Relaxed structures from a DFT study of gaseous Zr(NCO)4; name: tetrakis(isocyanato)zirconium

They can include metastable forms and fragments. An ion may have rearranged or come apart. Learned potentials proposed many of the starting structures.

The neutral form of Zr(NCO)4 (4 C, 4 N, 4 O and 1 Zr atoms, singlet), relaxed in ωB97X-D3(BJ):
13
pbc="F F F"
Zr 0.002 0.005 0.007
O -4.286 -0.959 0.119
C -3.15 -0.699 0.091
N -1.975 -0.43 0.062
O 1.98 -1.721 3.535
C 1.455 -1.261 2.601
N 0.913 -0.785 1.634
O 1.748 -1.704 -3.649
C 1.289 -1.253 -2.677
N 0.813 -0.785 -1.672
O 0.551 4.368 -0.03
C 0.405 3.211 -0.018
N 0.255 2.014 -0.005

The cation of Zr(NCO)4 (4 C, 4 N, 4 O and 1 Zr atoms, charge +1, doublet), relaxed in ωB97X-D3(BJ):
13
pbc="F F F"
Zr -0.352 0.291 -0.067
O -4.443 -1.117 -0.516
C -3.353 -0.76 -0.398
N -2.198 -0.386 -0.273
O 2.235 -1.962 2.766
C 1.526 -1.333 2.108
N 0.775 -0.665 1.409
O 2.913 -2.14 -1.855
C 2.039 -1.487 -1.481
N 1.112 -0.794 -1.082
O -0.016 4.623 -0.26
C -0.085 3.473 -0.205
N -0.153 2.256 -0.145

The anion of Zr(NCO)4 (4 C, 4 N, 4 O and 1 Zr atoms, charge -1, doublet), relaxed in ωB97X-D3(BJ):
13
pbc="F F F"
Zr -0.004 0.003 0.005
O -4.386 -0.461 0.922
C -3.232 -0.351 0.661
N -2.076 -0.244 0.395
O 1.695 -2.588 3.269
C 1.254 -1.881 2.422
N 0.813 -1.167 1.575
O 2.63 -1.388 -3.367
C 1.911 -1.03 -2.491
N 1.184 -0.674 -1.617
O 0.081 4.423 -0.838
C 0.07 3.261 -0.593
N 0.061 2.096 -0.342

The neutral form of Zr(NCO)3 (3 C, 3 N, 3 O and 1 Zr atoms, doublet), relaxed in ωB97X-D3(BJ):
10
pbc="F F F"
Zr 0.001 -0.003 0.006
O -0.333 4.377 0.419
C -0.244 3.221 0.313
N -0.153 2.023 0.203
O 2.913 -1.706 -2.837
C 2.144 -1.261 -2.085
N 1.348 -0.801 -1.305
O -2.583 -2.661 2.399
C -1.9 -1.958 1.769
N -1.193 -1.231 1.117

The cation of Zr(NCO)3 (3 C, 3 N, 3 O and 1 Zr atoms, charge +1, singlet), relaxed in ωB97X-D3(BJ):
10
pbc="F F F"
Zr -0.587 0.272 -0.814
O -0.901 3.021 2.492
C -0.878 2.341 1.568
N -0.86 1.621 0.578
O -1.591 -3.598 0.798
C -1.39 -2.58 0.309
N -1.182 -1.495 -0.219
O 3.621 0.054 -1.733
C 2.489 0.137 -1.571
N 1.279 0.228 -1.408

The anion of Zr(NCO)3 (3 C, 3 N, 3 O and 1 Zr atoms, charge -1, singlet), relaxed in ωB97X-D3(BJ):
10
pbc="F F F"
Zr 0.012 0.059 -0.006
O -0.217 4.536 0.124
C -0.146 3.356 0.087
N -0.072 2.166 0.05
O 2.765 -2.202 -2.728
C 2.05 -1.581 -2.019
N 1.331 -0.952 -1.306
O -2.595 -2.468 2.627
C -1.909 -1.796 1.934
N -1.22 -1.118 1.237
